Relaxed structures: R-3m PdCoO2(0001) on P-3m1 Ti2O(10-10)

2 cells of PdCoO2(0001) on 1 of Ti2O(10-10), with [1-210] along [1-210]; the film is strained by +4.7% and −1.3% in the plane and −0.4% along its normal. The learned potential PET-MAD placed the film on the substrate, for up to three pairs of terminations. DFT then relaxed up to 6 Å on each side of the interface, with the rest of the substrate held and the rest of the film rigid, and the same atoms of each slab alone.

The interface (4 Co, 13 O, 4 Pd and 10 Ti atoms), relaxed in r2SCAN+rVV10:
31
Lattice="2.9481 0 0 0 4.8136 0 0 0 35.84" pbc="T T F"
O 1.476 4.728 6.644
Ti 0.001 3.675 7.305
Ti 1.48 1.326 8.033
O 0.001 0.012 8.976
Ti 1.471 3.521 9.845
Ti 0.002 1.286 10.662
O 1.474 0 11.513
Ti 0 3.517 12.364
Ti 1.475 1.329 13.167
O 0.001 0.014 14.014
Ti 1.475 3.575 14.993
Ti 0.002 1.395 15.62
O 1.476 0.129 16.506
Ti 0.002 3.966 17.705
Ti 1.476 1.626 17.906
O 0.003 2.446 19.179
O 1.477 4.794 19.175
Co 0.004 4.016 20.408
Co 1.478 1.607 20.463
O 0.004 0.818 21.331
O 1.478 3.241 21.327
Pd 0.004 0.799 23.343
Pd 1.478 3.212 23.34
O 0.004 0.783 25.338
O 1.479 3.19 25.338
Co 1.478 0.007 26.276
Co 0.004 2.414 26.276
O 1.479 1.635 27.2
O 0.004 4.042 27.2
Pd 1.488 1.604 29.251
Pd 0.014 4.011 29.251

The slab of P-3m1 Ti2O(10-10) alone (5 O and 10 Ti atoms), relaxed in r2SCAN+rVV10:
15
Lattice="2.9481 0 0 0 4.8136 0 0 0 25.6" pbc="T T F"
O 1.476 4.728 7.007
Ti 0.001 3.675 7.668
Ti 1.48 1.326 8.396
O 0.001 0.012 9.339
Ti 1.471 3.521 10.208
Ti 0.002 1.286 11.025
O 1.474 0 11.876
Ti 0 3.517 12.727
Ti 1.475 1.295 13.586
O 0 0.001 14.431
Ti 1.474 3.523 15.251
Ti 0.001 1.278 16.145
O 1.475 4.793 16.978
Ti 0 3.507 17.796
Ti 1.475 1.193 18.639

The strained slab of R-3m PdCoO2(0001) alone (4 Co, 8 O and 4 Pd atoms), relaxed in r2SCAN+rVV10:
16
Lattice="2.9481 0 0 0 4.8136 0 0 0 23.04" pbc="T T F"
O 0.009 2.392 6.651
O 1.483 4.798 6.651
Co 1.483 1.605 7.521
Co 0.009 4.012 7.521
O 0.009 0.829 8.487
O 1.483 3.235 8.487
Pd 0.009 0.812 10.461
Pd 1.483 3.219 10.461
O 0.008 0.801 12.459
O 1.482 3.208 12.459
Co 1.482 0.025 13.398
Co 0.008 2.432 13.398
O 1.482 1.653 14.321
O 0.008 4.06 14.321
Pd 1.492 1.622 16.372
Pd 0.018 4.029 16.372

The interface (4 Co, 13 O, 4 Pd and 10 Ti atoms), relaxed in r2SCAN+rVV10:
31
Lattice="2.9481 0 0 0 4.8136 0 0 0 38.4" pbc="T T F"
O 1.476 4.728 7.673
Ti 0.001 3.675 8.334
Ti 1.48 1.326 9.062
O 0.001 0.012 10.005
Ti 1.471 3.521 10.874
Ti 0.002 1.286 11.69
O 1.474 0 12.541
Ti 0 3.517 13.392
Ti 1.475 1.311 14.218
O 0 0 15.068
Ti 1.474 3.528 15.975
Ti 0 1.312 16.733
O 1.474 0.04 17.566
Ti 0 3.719 18.59
Ti 1.474 1.385 19.153
Pd 1.474 4.474 20.885
Pd 0 2.184 20.993
O 0 2.042 23.099
O 1.474 4.458 23.066
Co 1.474 1.263 24.03
Co 2.948 3.677 24.023
O 0 0.486 24.967
O 1.474 2.897 24.967
Pd 0.001 0.474 26.957
Pd 1.475 2.881 26.957
O 0.002 0.461 28.924
O 1.476 2.868 28.924
Co 0.002 2.09 29.891
Co 1.476 4.496 29.891
O 1.476 1.303 30.741
O 0.002 3.71 30.741

The strained slab of R-3m PdCoO2(0001) alone (4 Co, 8 O and 4 Pd atoms), relaxed in r2SCAN+rVV10:
16
Lattice="2.9481 0 0 0 4.8136 0 0 0 23.04" pbc="T T F"
Pd 0.008 2.1 6.674
Pd 1.482 4.507 6.674
O 0.001 2.052 8.704
O 1.476 4.459 8.704
Co 1.475 1.273 9.645
Co 0.001 3.68 9.645
O 0.001 0.496 10.588
O 1.475 2.902 10.588
Pd 0.001 0.486 12.586
Pd 1.475 2.893 12.586
O 0.002 0.473 14.553
O 1.476 2.88 14.553
Co 0.001 2.102 15.52
Co 1.475 4.509 15.52
O 1.475 1.316 16.37
O 0.001 3.722 16.37
